Relaxed surfaces of Te3Ag2Li4 (P-3m1)

Miller indices refer to the conventional cell with roughly a = 4.6 Å, c = 11.1 Å. A slab's termination, or an adsorbate's site, needn't be the most stable one. Unless it was free, the lattice is the bulk crystal's, which may come from another functional.

A (0001) slab (2 Ag, 4 Li and 3 Te atoms), relaxed in r2SCAN+D4:
9
Lattice="4.638 0 0 -2.319 4.0167 0 0 0 23.635" pbc="T T F"
Li 0 2.678 7.522
Te 2.319 1.339 7.912
Ag 0 0 8.984
Li 2.319 1.339 10.791
Te 0 0 11.818
Li 0 2.678 12.844
Ag 0 0 14.651
Te 0 2.678 15.724
Li 2.319 1.339 16.113

A (01-11) slab (6 Ag, 12 Li and 9 Te atoms), relaxed in r2SCAN+D4:
27
Lattice="4.638 0 0 -2.319 11.9476 0 0 0 23.9048" pbc="T T F"
Li 2.319 6.742 7.39
Li 0 10.619 7.578
Ag 0 2.659 8.024
Te 2.319 4.098 7.989
Te 0 7.946 8.069
Te 2.319 11.89 8.206
Li 0 5.343 9.112
Li 2.319 1.348 9.154
Ag 2.319 9.182 9.246
Ag 2.319 4.038 10.832
Li 0 8.065 10.927
Li 2.319 11.893 11.059
Te 0 5.416 11.865
Te 2.319 1.35 11.952
Te 2.319 9.233 12.04
Li 0 2.755 12.846
Li 2.319 6.584 12.978
Ag 0 10.61 13.073
Ag 0 5.466 14.658
Li 2.319 1.353 14.75
Li 2.319 9.306 14.793
Te 0 2.758 15.699
Te 2.319 6.702 15.836
Ag 0 0.042 15.881
Te 0 10.55 15.916
Li 2.319 4.029 16.327
Li 0 7.906 16.515

A (01-12) slab (8 Ag, 16 Li and 12 Te atoms), relaxed in r2SCAN+D4 with the first 14 atoms held:
36
Lattice="4.638 0 0 0 13.8255 0 0 0 27.4883" pbc="T T F"
Li 2.319 1.582 11.501
Li 0 8.512 11.488
Te 2.319 9.931 12.12
Ag 2.319 4.661 12.593
Ag 0 11.499 12.646
Te 0 6.228 13.119
Li 0 0.752 13.738
Li 2.319 7.648 13.75
Te 2.319 2.334 14.254
Li 0 3.916 14.77
Li 2.319 10.845 14.758
Te 0 12.265 15.389
Ag 2.319 0.007 15.915
Ag 0 6.995 15.862
Li 0 10.137 7.517
Te 2.319 11.662 7.691
Li 2.319 6.373 8.426
Li 0 12.979 8.359
Te 0 7.687 8.771
Ag 2.319 9.367 9.319
Te 2.319 3.974 9.764
Ag 0 2.595 10.113
Li 2.319 12.228 10.434
Li 0 5.481 10.465
Te 0 0.001 10.995
Te 2.319 8.545 16.416
Li 2.319 3.096 16.972
Li 0 10.029 17.116
Te 0 4.707 17.536
Li 2.319 6.131 17.797
Li 0 13.032 18.089
Ag 0 2.119 18.392
Te 2.319 0.744 18.713
Ag 2.319 9.948 18.772
Te 0 10.882 19.892
Li 2.319 12.331 20.258

A (01-13) slab (8 Ag, 16 Li and 12 Te atoms), relaxed in r2SCAN+D4:
36
Lattice="4.638 0 0 -2.319 16.4868 0 0 0 26.8035" pbc="T T F"
Te 2.319 3.617 7.212
Li 0 5.068 7.774
Ag 0 2.3 7.898
Li 0 15.054 9.409
Te 2.319 16.465 9.354
Li 2.319 1.708 9.493
Ag 2.319 4.75 9.779
Te 0 6.526 10.075
Li 2.319 7.639 10.749
Li 2.319 11.551 11.036
Te 0 12.905 11.102
Ag 2.319 14.576 11.508
Li 0 1.3 11.857
Te 2.319 2.955 12.049
Li 0 4.609 12.176
Ag 0 7.762 12.676
Te 2.319 9.461 12.774
Li 0 11.025 13.241
Li 0 14.269 13.562
Te 2.319 15.833 14.029
Ag 2.319 1.045 14.127
Li 2.319 4.198 14.627
Te 0 5.852 14.755
Li 2.319 7.507 14.946
Ag 2.319 10.718 15.295
Te 0 12.389 15.701
Li 2.319 13.743 15.768
Li 0 1.168 16.054
Te 2.319 2.281 16.729
Ag 0 4.058 17.025
Li 0 7.1 17.31
Te 2.319 8.829 17.449
Li 0 10.24 17.395
Ag 2.319 6.507 18.905
Li 2.319 3.74 19.029
Te 0 5.191 19.591
